Relaxed surfaces of Zr6Pd16Si7 (Fm-3m)

Miller indices refer to the conventional cell with roughly a = 12.2 Å. A slab's termination, or an adsorbate's site, needn't be the most stable one. Unless it was free, the lattice is the bulk crystal's, which may come from another functional.

A (100) slab (32 Pd, 14 Si and 12 Zr atoms), relaxed in r2SCAN with the first 25 atoms held:
58
Lattice="8.6217 0 0 0 8.6217 0 0 0 27.1929" pbc="T T F"
Si 4.311 0 11.584
Zr 2.466 2.466 11.584
Zr 6.156 2.466 11.584
Si 0 4.311 11.584
Si 4.311 4.311 11.584
Zr 2.466 6.156 11.584
Zr 6.156 6.156 11.584
Pd 1.976 0 12.982
Pd 6.646 0 12.982
Pd 0 1.976 12.982
Pd 0 6.646 12.982
Pd 4.311 1.465 13.596
Pd 1.465 4.311 13.596
Pd 7.156 4.311 13.596
Pd 4.311 7.156 13.596
Zr 4.311 4.311 14.193
Si 2.155 2.155 14.633
Si 6.466 2.155 14.633
Si 2.155 6.466 14.633
Si 6.466 6.466 14.633
Zr 0 0 15.072
Pd 2.845 0 15.669
Pd 5.776 0 15.669
Pd 0 2.845 15.669
Pd 0 5.776 15.669
Pd 0 2.573 7.546
Pd 0 6.049 7.546
Zr 0 0 8.28
Si 2.083 2.132 8.677
Si 6.539 2.132 8.677
Si 2.083 6.489 8.677
Si 6.539 6.489 8.677
Zr 4.311 4.311 9.063
Pd 4.311 1.505 9.381
Pd 4.311 7.117 9.381
Pd 1.416 4.311 9.492
Pd 7.206 4.311 9.492
Pd 2.077 0 10.108
Pd 6.545 0 10.108
Pd 0 1.919 10.289
Pd 0 6.703 10.289
Pd 2.37 4.311 16.15
Pd 6.251 4.311 16.15
Pd 4.311 2.32 16.229
Pd 4.311 6.301 16.229
Zr 1.739 1.897 17.61
Zr 6.882 1.897 17.61
Zr 1.739 6.725 17.61
Zr 6.882 6.725 17.61
Si 4.311 0 17.74
Si 0 4.311 17.891
Si 0 0 18.648
Pd 2.396 4.311 18.796
Pd 6.226 4.311 18.796
Pd 4.311 2.174 18.933
Pd 4.311 6.447 18.933
Pd 2.482 0 19.385
Pd 6.14 0 19.385

A (100) slab (32 Pd, 14 Si and 12 Zr atoms), relaxed in r2SCAN with the first 24 atoms held:
58
Lattice="8.6217 0 0 0 8.6217 0 0 0 25.7956" pbc="T T F"
Pd 4.311 2.335 10.802
Pd 2.335 4.311 10.802
Pd 6.287 4.311 10.802
Pd 4.311 6.287 10.802
Si 0 0 12.199
Si 4.311 0 12.199
Zr 1.845 1.845 12.199
Zr 6.777 1.845 12.199
Si 0 4.311 12.199
Zr 1.845 6.777 12.199
Zr 6.777 6.777 12.199
Pd 4.311 2.335 13.596
Pd 2.335 4.311 13.596
Pd 6.287 4.311 13.596
Pd 4.311 6.287 13.596
Pd 2.845 0 14.211
Pd 5.776 0 14.211
Pd 0 2.845 14.211
Pd 0 5.776 14.211
Zr 0 0 14.808
Si 2.155 2.155 15.247
Si 6.466 2.155 15.247
Si 2.155 6.466 15.247
Si 6.466 6.466 15.247
Pd 1.977 0 7.634
Pd 6.645 0 7.634
Pd 0 1.977 7.634
Pd 0 6.645 7.634
Pd 4.311 1.582 8.136
Pd 1.582 4.311 8.136
Pd 7.04 4.311 8.136
Pd 4.311 7.04 8.136
Zr 4.311 4.311 8.774
Si 2.114 2.114 9.013
Si 6.508 2.114 9.013
Si 2.114 6.508 9.013
Si 6.508 6.508 9.013
Zr 0 0 9.581
Pd 2.861 0 10.22
Pd 5.761 0 10.22
Pd 0 2.861 10.22
Pd 0 5.761 10.22
Zr 4.311 4.311 15.775
Pd 4.311 1.474 16.246
Pd 1.474 4.311 16.246
Pd 7.147 4.311 16.246
Pd 4.311 7.147 16.246
Pd 1.972 0 16.956
Pd 6.649 0 16.956
Pd 0 1.972 16.956
Pd 0 6.649 16.956
Zr 2.504 2.504 18.144
Zr 6.118 2.504 18.144
Zr 2.504 6.118 18.144
Zr 6.118 6.118 18.144
Si 4.311 0 18.275
Si 0 4.311 18.275
Si 4.311 4.311 18.87

A (110) slab (48 Pd, 21 Si and 18 Zr atoms), relaxed in r2SCAN with the first 29 atoms held:
87
Lattice="8.6217 0 0 0 12.1929 0 0 0 26.4671" pbc="T T F"
Pd 4.311 4.084 11.811
Pd 4.311 8.108 11.811
Zr 1.845 0 12.19
Zr 6.777 0 12.19
Pd 0 4.699 12.321
Pd 0 7.494 12.321
Si 2.155 3.048 12.501
Si 6.466 3.048 12.501
Si 2.155 9.145 12.501
Si 6.466 9.145 12.501
Pd 4.311 1.397 12.68
Pd 4.311 10.796 12.68
Zr 2.466 6.096 12.812
Zr 6.156 6.096 12.812
Pd 0 2.012 13.191
Pd 0 10.181 13.191
Si 0 0 14.656
Pd 2.335 1.397 14.656
Pd 6.287 1.397 14.656
Zr 4.311 3.488 14.656
Pd 1.465 4.084 14.656
Pd 7.156 4.084 14.656
Si 0 6.096 14.656
Si 4.311 6.096 14.656
Pd 1.465 8.108 14.656
Pd 7.156 8.108 14.656
Zr 4.311 8.705 14.656
Pd 2.335 10.796 14.656
Pd 6.287 10.796 14.656
Pd 0 2.035 7.606
Pd 0 10.158 7.606
Zr 2.349 6.096 8.044
Zr 6.272 6.096 8.044
Pd 4.311 1.415 8.083
Pd 4.311 10.778 8.083
Si 2.129 3.055 8.238
Si 6.493 3.055 8.238
Si 2.129 9.138 8.238
Si 6.493 9.138 8.238
Pd 0 4.687 8.377
Pd 0 7.506 8.377
Zr 1.846 0 8.468
Zr 6.776 0 8.468
Pd 4.311 4.15 8.676
Pd 4.311 8.043 8.676
Si 4.311 0 10.211
Si 0 0 10.301
Pd 2.018 4.694 10.331
Pd 6.604 4.694 10.331
Si 4.311 6.096 10.32
Pd 2.018 7.498 10.331
Pd 6.604 7.498 10.331
Pd 2.843 2.003 10.373
Pd 5.778 2.003 10.373
Zr 0 2.62 10.359
Zr 0 9.572 10.359
Pd 2.843 10.19 10.373
Pd 5.778 10.19 10.373
Pd 0 2.044 16.117
Pd 0 10.149 16.117
Zr 2.458 6.096 16.485
Zr 6.163 6.096 16.485
Pd 4.311 1.367 16.588
Pd 4.311 10.826 16.588
Si 2.173 3.059 16.834
Si 6.448 3.059 16.834
Si 2.173 9.134 16.834
Si 6.448 9.134 16.834
Pd 0 4.721 16.982
Pd 0 7.472 16.982
Zr 1.721 0 17.164
Zr 6.9 0 17.164
Pd 4.311 4.023 17.513
Pd 4.311 8.17 17.513
Si 4.311 0 18.741
Zr 0 2.593 18.83
Pd 2.036 4.707 18.843
Pd 6.585 4.707 18.843
Si 4.311 6.096 18.837
Pd 2.036 7.486 18.843
Pd 6.585 7.486 18.843
Zr 0 9.6 18.83
Pd 2.765 1.913 18.882
Pd 5.856 1.913 18.882
Pd 2.765 10.28 18.882
Pd 5.856 10.28 18.882
Si 0 0 19.456

A (111) slab (32 Pd, 14 Si and 12 Zr atoms), relaxed in r2SCAN with the first 22 atoms held:
58
Lattice="8.6217 0 0 -4.3108 7.4666 0 0 0 27.8723" pbc="T T F"
Si 0 0 11.826
Si 4.311 0 11.826
Si -2.155 3.733 11.826
Si 2.155 3.733 11.826
Pd 4.311 2.489 12.926
Pd 0 3.286 12.988
Pd -1.465 5.824 12.988
Pd 1.465 5.824 12.988
Zr 1.845 1.065 13.333
Zr 6.777 1.065 13.333
Zr 4.311 5.336 13.333
Pd 4.311 0.207 14.54
Pd 2.335 3.63 14.54
Pd 6.287 3.63 14.54
Pd 0 0 15.311
Si 0 2.489 15.346
Si -2.155 6.222 15.346
Si 2.155 6.222 15.346
Pd 0 4.978 15.381
Pd 2.335 1.348 16.153
Pd 6.287 1.348 16.153
Pd 4.311 4.771 16.153
Pd 0 2.619 7.758
Pd -2.043 6.157 7.758
Pd 2.043 6.157 7.758
Pd 4.311 2.489 8.082
Pd 0 0 8.318
Si 2.165 1.25 8.326
Si 6.456 1.25 8.326
Si 4.311 4.966 8.326
Pd -2.056 3.791 9.122
Pd 2.056 3.791 9.122
Pd 0 7.351 9.122
Zr 0 2.139 10.333
Zr -2.458 6.397 10.333
Zr 2.458 6.397 10.333
Pd 2.841 1.64 10.678
Pd 5.78 1.64 10.678
Pd 4.311 4.186 10.678
Pd 0 4.978 10.679
Zr -1.817 3.929 17.396
Zr 1.817 3.929 17.396
Zr 0 7.076 17.396
Pd 0 1.687 17.673
Pd 4.311 2.489 17.692
Pd -2.85 6.623 17.673
Pd 2.85 6.623 17.673
Si 2.166 1.251 18.88
Si 6.455 1.251 18.88
Si 4.311 4.965 18.88
Si 0 4.978 19.125
Pd 0 0 19.969
Pd 4.311 0.773 19.966
Pd 2.825 3.347 19.966
Pd 5.797 3.347 19.966
Zr 0 2.67 20.225
Zr -1.999 6.132 20.225
Zr 1.999 6.132 20.225

A (311) slab (48 Pd, 21 Si and 18 Zr atoms), relaxed in r2SCAN with the first 29 atoms held:
87
Lattice="8.6217 0 0 -4.3108 14.2974 0 0 0 25.6258" pbc="T T F"
Si 4.311 2.6 11.194
Pd -1.465 7.357 11.213
Pd 1.465 7.357 11.213
Si -2.155 9.748 11.194
Si 2.155 9.748 11.194
Pd -2.845 12.14 11.176
Pd 2.845 12.14 11.176
Pd 0 0.216 11.616
Zr 0 11.885 11.716
Zr 2.466 4.83 12.246
Zr 6.156 4.83 12.246
Pd 4.311 0.416 12.39
Pd 4.311 9.931 12.426
Pd 1.976 2.004 12.458
Pd 6.646 2.004 12.458
Pd 0 9.207 12.764
Si 0 6.499 13.033
Si 4.311 6.499 13.033
Si -2.155 13.648 13.033
Si 2.155 13.648 13.033
Pd 0 3.791 13.301
Pd 4.311 3.067 13.639
Pd -1.976 10.994 13.607
Pd 1.976 10.994 13.607
Pd 4.311 12.582 13.676
Zr 2.466 8.167 13.819
Zr 6.156 8.167 13.819
Zr 0 1.112 14.349
Pd 0 12.781 14.449
Pd 2.727 4.374 7.559
Pd 5.895 4.374 7.559
Si 2.082 2.087 7.756
Si 6.54 2.087 7.756
Si 0 9.122 7.76
Pd -2.397 13.911 7.762
Pd 2.397 13.911 7.762
Pd 4.311 6.725 8.119
Zr 0 4.073 8.163
Si 0 13.367 8.351
Pd 0 6.825 8.612
Pd 4.311 2.083 8.726
Pd -2.248 8.538 8.748
Pd 2.248 8.538 8.748
Zr -1.768 11.29 8.683
Zr 1.768 11.29 8.683
Pd 0 1.302 8.833
Si 4.311 12.941 9.146
Si 2.19 5.914 9.317
Si 6.432 5.914 9.317
Pd 4.311 10.302 9.546
Pd 1.892 3.102 10.003
Pd 6.73 3.102 10.003
Pd 4.311 4.698 9.979
Pd 0 9.564 10.094
Zr 2.509 0.296 10.214
Zr 6.112 0.296 10.214
Zr 4.311 7.636 10.646
Pd 0 5.006 10.753
Pd 2.857 0.875 14.853
Pd 5.765 0.875 14.853
Si 2.134 3.267 14.861
Si 6.487 3.267 14.861
Pd -1.453 5.655 14.863
Pd 1.453 5.655 14.863
Si 4.311 10.424 14.881
Pd 0 8.051 15.217
Zr 4.311 5.329 15.385
Zr -2.404 12.692 15.908
Zr 2.404 12.692 15.908
Pd 0 3.341 16.14
Pd 4.311 8.328 16.114
Pd -1.98 9.766 16.188
Pd 1.98 9.766 16.188
Pd 4.311 2.6 16.548
Si 2.203 7.154 16.722
Si 6.419 7.154 16.722
Si 0 14.199 16.801
Pd 0 11.632 16.901
Zr 1.834 1.555 17.243
Zr 6.788 1.555 17.243
Pd 2.331 4.396 17.171
Pd 6.291 4.396 17.171
Pd 4.311 11.206 17.164
Pd 0 6.239 17.365
Si 4.311 13.909 17.426
Zr 0 8.932 17.698
Pd 4.311 6.238 17.833

A (511) slab (80 Pd, 35 Si and 30 Zr atoms), relaxed in r2SCAN with the first 48 atoms held:
145
Lattice="8.6217 0 0 -4.3108 22.3998 0 0 0 26.721" pbc="T T F"
Pd 4.311 6.43 11.375
Pd 2.845 8.844 11.419
Pd 5.776 8.844 11.419
Pd 4.311 16.294 11.372
Zr 1.845 1.775 11.51
Zr 6.777 1.775 11.51
Pd 0 19.773 11.717
Si 0 4.148 12.181
Pd 0 11.582 12.193
Si -2.155 15.348 12.181
Si 2.155 15.348 12.181
Pd 4.311 19.114 12.17
Pd 4.311 10.923 12.646
Zr 1.845 6.521 12.853
Zr 6.777 6.521 12.853
Pd -1.465 21.852 12.944
Pd 1.465 21.852 12.944
Pd 4.311 1.866 12.988
Pd 0 14.402 12.991
Pd -2.335 12.825 13.183
Pd 2.335 12.825 13.183
Zr 0 17.302 13.191
Si 0 8.296 13.355
Si 4.311 8.296 13.355
Si -2.155 19.496 13.355
Si 2.155 19.496 13.355
Pd 2.335 3.768 13.526
Pd 6.287 3.768 13.526
Zr 4.311 21.69 13.519
Pd 0 2.19 13.719
Pd 4.311 14.726 13.721
Pd -2.845 17.14 13.765
Pd 2.845 17.14 13.765
Zr -1.845 10.071 13.857
Zr 1.845 10.071 13.857
Pd 4.311 5.669 14.064
Si 2.155 1.244 14.528
Si 6.466 1.244 14.528
Pd 0 5.011 14.516
Si 0 12.444 14.528
Pd 0 19.878 14.54
Pd 4.311 19.219 14.992
Zr -1.845 14.817 15.199
Zr 1.845 14.817 15.199
Pd 4.311 0.298 15.337
Pd 2.845 7.749 15.291
Pd 5.776 7.749 15.291
Pd 4.311 10.163 15.335
Pd 4.311 17.057 7.74
Si 4.311 14.383 7.931
Pd 0 16.69 8.202
Pd 1.639 5.264 8.273
Pd 6.983 5.264 8.273
Zr 2.466 12.496 8.38
Zr 6.156 12.496 8.38
Pd 4.311 20.234 8.388
Pd 0 7.681 8.454
Si 0 14.165 8.561
Pd -2.036 18.605 8.601
Pd 2.036 18.605 8.601
Zr 0 0.767 8.672
Si 2.185 2.94 8.821
Si 6.437 2.94 8.821
Zr 4.311 5.118 8.946
Pd 1.941 9.669 8.922
Pd 6.681 9.669 8.922
Pd 4.311 7.946 9.039
Pd 2.818 0.568 9.05
Pd 5.803 0.568 9.05
Pd 0 20.584 9.075
Zr -2.382 15.817 9.223
Zr 2.382 15.817 9.223
Pd 0 11.564 9.28
Si 2.122 7.112 9.744
Si 6.499 7.112 9.744
Pd 4.311 10.9 9.741
Pd 0 3.367 9.805
Si 4.311 18.24 9.806
Pd 4.311 2.673 10.22
Zr -2.438 20.622 10.437
Zr 2.438 20.622 10.437
Pd -1.448 13.548 10.647
Pd 1.448 13.548 10.647
Pd 0 6.085 10.654
Zr 0 9.058 10.829
Pd 0 15.985 10.773
Pd 2.35 4.523 10.906
Pd 6.272 4.523 10.906
Si 4.311 0.001 10.979
Si 2.183 11.193 11.007
Si 6.439 11.193 11.007
Si 4.311 22.36 11.036
Zr 4.311 13.438 11.078
Pd -1.979 17.873 11.235
Pd 1.979 17.873 11.235
Pd -2.331 21.138 15.491
Pd 2.331 21.138 15.491
Zr 4.311 3.124 15.632
Si 2.125 5.409 15.714
Si 6.496 5.409 15.714
Si 0 16.598 15.707
Pd 2.371 12.085 15.811
Pd 6.251 12.085 15.811
Si 4.311 16.57 15.759
Zr 0 7.567 15.891
Pd 0 0.618 15.954
Pd 1.445 3.064 16.094
Pd 7.176 3.064 16.094
Pd 0 10.535 16.068
Zr -1.852 18.408 16.12
Zr 1.852 18.408 16.12
Pd 4.311 13.991 16.506
Pd 4.311 5.678 16.762
Pd 0 13.268 16.922
Si 0 20.788 16.914
Si 2.131 9.477 16.952
Si 6.491 9.477 16.952
Pd 0 5.141 17.406
Zr 2.391 0.816 17.494
Zr 6.231 0.816 17.494
Pd 4.311 18.319 17.728
Pd 4.311 8.674 17.761
Zr 4.311 11.508 17.763
Pd -2.813 15.967 17.779
Pd 2.813 15.967 17.779
Pd 2.077 6.941 17.907
Pd 6.545 6.941 17.907
Si -2.183 13.617 17.893
Si 2.183 13.617 17.893
Pd -2.353 20.314 18.118
Pd 2.353 20.314 18.118
Si 0 2.471 18.164
Pd 0 8.871 18.233
Zr 0 15.94 18.15
Zr 2.474 4.155 18.411
Zr 6.148 4.155 18.411
Pd -1.615 11.307 18.428
Pd 1.615 11.307 18.428
Pd 0 18.891 18.494
Pd 4.311 22.334 18.537
Si 4.311 2.238 18.778
Si -2.135 17.948 18.916
Si 2.135 17.948 18.916
Si 4.311 6.51 18.961
Pd 0 21.953 18.974

A (210) slab (64 Pd, 28 Si and 24 Zr atoms), relaxed in r2SCAN with the first 44 atoms held:
116
Lattice="12.1929 0 0 -6.0964 13.6321 0 0 0 25.9056" pbc="T T F"
Pd 4.699 10.054 10.965
Pd 7.494 10.054 10.965
Zr 6.096 1.56 11.197
Si 3.048 1.363 11.59
Si 9.145 1.363 11.59
Pd 4.084 3.626 11.563
Pd 8.108 3.626 11.563
Zr -2.609 8.179 11.59
Si 0 8.179 11.59
Zr 2.609 8.179 11.59
Pd -4.084 12.732 11.617
Pd 4.084 12.732 11.617
Zr 0 1.167 11.983
Pd 4.699 6.305 12.214
Pd 7.494 6.305 12.214
Pd -1.397 13.007 12.441
Pd 1.397 13.007 12.441
Pd -2.012 5.48 12.489
Pd 2.012 5.48 12.489
Zr 0 10.513 12.756
Si 0 4.09 12.953
Si 6.096 4.09 12.953
Si -3.048 10.906 12.953
Si 3.048 10.906 12.953
Zr 6.096 11.299 13.149
Pd 2.012 2.699 13.416
Pd 10.181 2.699 13.416
Pd 4.699 8.804 13.464
Pd 7.494 8.804 13.464
Pd 4.699 1.875 13.691
Pd 7.494 1.875 13.691
Zr 0 7.013 13.923
Si 0 0 14.316
Zr 2.609 0 14.316
Zr 9.584 0 14.316
Pd 4.084 4.553 14.343
Pd 8.108 4.553 14.343
Si -3.048 6.816 14.316
Si 3.048 6.816 14.316
Pd -2.012 9.079 14.289
Pd 2.012 9.079 14.289
Zr 6.096 6.62 14.709
Pd -1.397 11.757 14.941
Pd 1.397 11.757 14.941
Si 0 6.677 7.82
Si 6.096 6.944 7.795
Zr 6.096 0.49 8.02
Si 6.096 3.158 8.034
Pd 4.288 5.277 8.058
Pd 7.905 5.277 8.058
Pd -1.374 11.511 8.172
Pd 1.374 11.511 8.172
Pd -1.463 4.715 8.43
Pd 1.463 4.715 8.43
Zr 6.096 9.701 8.557
Pd -2.072 7.382 8.776
Pd 2.072 7.382 8.776
Pd -4.165 11.722 8.77
Pd 4.165 11.722 8.77
Si -3.039 9.599 8.946
Si 3.039 9.599 8.946
Zr 3.56 2.685 9.016
Zr 8.633 2.685 9.016
Zr 0 9.315 9.225
Pd 1.402 0.824 9.555
Pd 10.79 0.824 9.555
Pd 4.075 0.071 9.727
Pd 8.118 0.071 9.727
Pd 4.679 7.585 9.683
Pd 7.514 7.585 9.683
Zr 6.096 5.03 10.107
Si 6.096 12.277 10.15
Si 3.067 5.503 10.177
Si 9.126 5.503 10.177
Si 0 12.245 10.189
Zr 0 5.789 10.531
Pd -1.39 3.305 10.764
Pd 1.39 3.305 10.764
Pd -1.997 10.897 10.76
Pd 1.997 10.897 10.76
Pd -1.394 4.945 15.155
Pd 1.394 4.945 15.155
Pd -4.096 10.945 15.156
Pd 4.096 10.945 15.156
Zr 0 2.343 15.479
Si 3.057 2.721 15.708
Si 9.136 2.721 15.708
Zr 6.096 3.159 15.801
Si 0 9.5 15.756
Si 6.096 9.646 15.813
Pd 4.147 8.16 15.99
Pd 8.046 8.16 15.99
Pd 4.703 0.602 16.236
Pd 7.489 0.602 16.236
Pd -1.444 7.421 16.505
Pd 1.444 7.421 16.505
Zr 6.096 12.575 16.698
Pd 2.072 0.869 17.047
Pd 10.121 0.869 17.047
Zr 3.55 5.532 16.983
Zr 8.643 5.532 16.983
Si -3.068 12.258 16.971
Si 3.068 12.258 16.971
Pd -1.93 10.103 17.21
Pd 1.93 10.103 17.21
Zr 0 12.107 17.241
Pd -1.47 3.528 17.457
Pd 1.47 3.528 17.457
Pd 4.292 3.007 17.79
Pd 7.9 3.007 17.79
Pd 4.678 10.264 17.782
Pd 7.515 10.264 17.782
Si 6.096 4.977 17.906
Zr 6.096 7.685 18.104
Si -3.244 8.199 18.171
Si 3.244 8.199 18.171

A (331) slab (64 Pd, 28 Si and 24 Zr atoms), relaxed in r2SCAN with the first 48 atoms held:
116
Lattice="8.6217 0 0 4.3108 18.7905 0 0 0 27.2214" pbc="T T F"
Zr 4.311 18.229 11.33
Pd 8.622 7.005 11.576
Zr 2.466 8.478 11.733
Zr 6.156 8.478 11.733
Pd 6.287 16.195 11.809
Pd 10.956 16.195 11.809
Si 2.155 5.439 12.13
Si 6.466 5.439 12.13
Si 8.622 14.835 12.13
Zr 1.845 2.401 12.527
Zr 6.777 2.401 12.527
Pd 6.287 13.475 12.45
Pd 10.956 13.475 12.45
Pd 4.311 3.874 12.683
Zr 4.311 11.44 12.93
Pd 8.622 4.589 13.039
Pd 7.156 10.859 13.067
Pd 10.087 10.859 13.067
Pd 8.622 17.129 13.094
Pd 4.311 1.154 13.324
Si 4.311 8.901 13.528
Si 8.622 8.901 13.528
Si 6.466 18.296 13.528
Si 10.777 18.296 13.528
Pd 4.311 16.648 13.733
Pd 8.622 0.672 13.962
Pd 7.156 6.942 13.99
Pd 10.087 6.942 13.99
Pd 8.622 13.212 14.018
Zr 4.311 6.361 14.127
Pd 4.311 13.928 14.374
Zr 6.777 15.4 14.53
Zr 10.466 15.4 14.53
Pd 2.335 4.327 14.606
Pd 6.287 4.327 14.606
Si 8.622 2.967 14.927
Si 6.466 12.362 14.927
Si 10.777 12.362 14.927
Pd 2.335 1.607 15.248
Pd 6.287 1.607 15.248
Zr 2.466 9.324 15.324
Zr 6.156 9.324 15.324
Pd 8.622 10.796 15.48
Zr 8.622 18.363 15.727
Pd 4.311 11.512 15.836
Pd 8.622 5.261 15.892
Pd 5.776 17.782 15.864
Pd 11.467 17.782 15.864
Pd 8.622 3.193 7.658
Pd 8.622 5.872 7.909
Si 2.179 4.445 8.074
Si 6.442 4.445 8.074
Pd 4.311 2.856 8.25
Pd 4.311 5.667 8.23
Pd 4.311 18.114 8.509
Pd 4.311 0.075 8.857
Zr 1.85 1.491 8.911
Zr 6.772 1.491 8.911
Pd 6.533 9.174 9.233
Pd 10.71 9.174 9.233
Si 4.311 7.899 9.329
Si 6.431 17.283 9.39
Si 10.812 17.283 9.39
Pd 2.03 6.484 9.659
Pd 6.592 6.484 9.659
Zr 6.68 14.299 9.909
Zr 10.563 14.299 9.909
Pd 4.311 15.724 9.894
Pd 8.622 16.342 10.078
Zr 8.622 4.52 10.156
Pd 2.848 3.904 10.344
Pd 5.774 3.904 10.344
Pd 4.311 10.265 10.265
Pd 4.311 12.978 10.515
Si 4.311 1.918 10.636
Si 8.622 1.964 10.682
Si 6.452 11.355 10.674
Si 10.791 11.355 10.674
Pd 8.622 9.758 10.96
Pd 8.622 12.555 10.99
Pd 2.839 0.014 11.22
Pd 5.782 0.014 11.22
Pd 4.311 6.299 11.231
Pd 8.622 8.099 16.107
Si 2.172 6.438 16.339
Si 6.45 6.438 16.339
Si 4.311 15.776 16.335
Pd 4.311 4.735 16.49
Si 8.622 15.762 16.5
Pd 8.622 1.332 16.769
Pd 4.311 7.528 16.792
Zr 8.622 13.193 16.811
Pd 5.814 13.891 16.788
Pd 11.429 13.891 16.788
Pd 4.311 2.081 17.092
Pd 6.576 11.182 17.306
Pd 10.668 11.182 17.306
Zr 1.727 3.528 17.357
Zr 6.895 3.528 17.357
Si 4.311 9.835 17.629
Si 2.165 0.481 17.767
Si 6.457 0.481 17.767
Pd 2.035 8.479 17.933
Pd 6.587 8.479 17.933
Zr 6.634 16.359 18.004
Zr 10.61 16.359 18.004
Pd 4.311 17.751 18.286
Zr 8.622 6.434 18.396
Pd 2.767 5.785 18.595
Pd 5.855 5.785 18.595
Pd 8.622 18.418 18.572
Si 4.311 3.909 18.912
Pd 2.763 2.071 19.445
Pd 5.859 2.071 19.445
Zr 8.622 1.419 19.51
Si 8.622 4.049 19.595

A (211) slab (80 Pd, 35 Si and 30 Zr atoms), relaxed in r2SCAN with the first 50 atoms held:
145
Lattice="8.6217 0 0 0 21.1187 0 0 0 28.1618" pbc="T T F"
Zr 2.466 5.533 11.771
Zr 6.156 5.533 11.771
Pd 2.845 12.917 11.99
Pd 5.776 12.917 11.99
Pd 0 19.957 12.04
Zr 0 12.573 12.478
Pd 0 4.326 12.629
Pd 4.311 3.555 12.836
Si 0 7.04 12.836
Si 4.311 7.04 12.836
Pd 4.311 10.524 12.836
Pd 4.311 15.179 12.836
Si 0 17.599 12.836
Pd 4.311 20.019 12.836
Pd 0 9.753 13.044
Zr 0 1.506 13.195
Pd 0 15.241 13.633
Pd 2.845 1.162 13.683
Pd 5.776 1.162 13.683
Zr 2.466 8.546 13.902
Zr 6.156 8.546 13.902
Pd 2.335 16.792 13.977
Pd 6.287 16.792 13.977
Si 2.155 3.52 14.081
Si 6.466 3.52 14.081
Si 2.155 14.079 14.081
Si 6.466 14.079 14.081
Pd 1.976 11.366 14.184
Pd 6.646 11.366 14.184
Zr 1.845 19.612 14.26
Zr 6.777 19.612 14.26
Pd 1.465 5.878 14.479
Pd 7.156 5.878 14.479
Pd 4.311 12.917 14.529
Zr 4.311 5.533 14.967
Pd 4.311 18.406 15.118
Si 0 0 15.325
Si 4.311 0 15.325
Pd 0 3.485 15.325
Pd 0 8.139 15.325
Si 4.311 10.559 15.325
Pd 0 12.979 15.325
Pd 0 17.634 15.325
Pd 4.311 2.713 15.532
Zr 4.311 15.585 15.684
Pd 4.311 8.201 16.122
Pd 1.465 15.241 16.171
Pd 7.156 15.241 16.171
Zr 1.845 1.506 16.39
Zr 6.777 1.506 16.39
Zr 0 5.488 7.798
Pd 4.311 3.295 8.016
Si 0 0.243 8.099
Pd 0 2.7 8.255
Pd 4.311 13.224 8.268
Pd 0 8.064 8.588
Pd 2.37 15.29 8.891
Pd 6.252 15.29 8.891
Zr 2.424 1.577 9.004
Zr 6.198 1.577 9.004
Pd 2.011 4.428 9.133
Pd 6.611 4.428 9.133
Pd 2.326 9.684 9.111
Pd 6.296 9.684 9.111
Si 2.121 7.027 9.177
Si 6.501 7.027 9.177
Si 2.215 17.693 9.31
Si 6.407 17.693 9.31
Pd 4.311 5.959 9.404
Si 0 14.594 9.441
Pd 1.524 19.985 9.424
Pd 7.098 19.985 9.424
Zr 1.814 12.512 9.485
Zr 6.807 12.512 9.485
Zr 4.311 19.626 10.084
Pd 4.311 11.282 10.154
Pd 0 10.616 10.332
Si 4.311 14.235 10.35
Pd 4.311 16.776 10.293
Pd 0 17.538 10.298
Si 4.311 3.593 10.366
Pd 0 5.869 10.416
Pd 0 1.045 10.456
Zr 4.311 8.516 10.654
Pd 4.311 1.151 11.085
Pd 1.439 8.199 11.231
Pd 7.183 8.199 11.231
Pd 1.988 2.72 11.447
Pd 6.633 2.72 11.447
Zr 1.78 15.536 11.478
Zr 6.842 15.536 11.478
Si 2.163 10.532 11.596
Si 6.459 10.532 11.596
Si 2.143 21.096 11.596
Si 6.479 21.096 11.596
Pd 2.355 18.377 11.694
Pd 6.267 18.377 11.694
Pd 1.932 9.818 16.434
Pd 6.69 9.818 16.434
Si 2.106 7.101 16.57
Si 6.516 7.101 16.57
Si 2.099 17.592 16.585
Si 6.523 17.592 16.585
Pd 2.31 4.325 16.662
Pd 6.312 4.325 16.662
Zr 2.526 12.636 16.684
Zr 6.096 12.636 16.684
Pd 2.838 19.919 16.914
Pd 5.784 19.919 16.914
Pd 0 5.844 17.211
Zr 0 19.603 17.515
Pd 4.311 17.563 17.648
Pd 4.311 6.147 17.711
Pd 4.311 0.988 17.77
Si 0 3.415 17.838
Pd 0 11.387 17.846
Si 0 13.937 17.801
Pd 4.311 10.642 17.879
Pd 0 16.894 18.046
Zr 0 8.487 18.224
Pd 4.311 3.632 18.442
Pd 2.773 8.192 18.69
Pd 5.848 8.192 18.69
Pd 0 0.903 18.752
Si 2.084 10.47 18.806
Si 6.537 10.47 18.806
Si 4.311 13.465 18.764
Zr 2.54 15.617 18.782
Zr 6.081 15.617 18.782
Si 2.187 20.988 19.036
Si 6.434 20.988 19.036
Zr 2.222 5.329 19.123
Zr 6.399 5.329 19.123
Pd 2.085 2.428 19.154
Pd 6.537 2.428 19.154
Pd 2.098 18.397 19.155
Pd 6.524 18.397 19.155
Pd 1.927 12.856 19.29
Pd 6.695 12.856 19.29
Pd 4.311 20.025 19.689
Pd 0 14.912 19.899
Si 0 6.502 20.021
Si 4.311 17.574 20.035
Pd 0 4.054 20.153
Zr 4.311 1.606 20.304
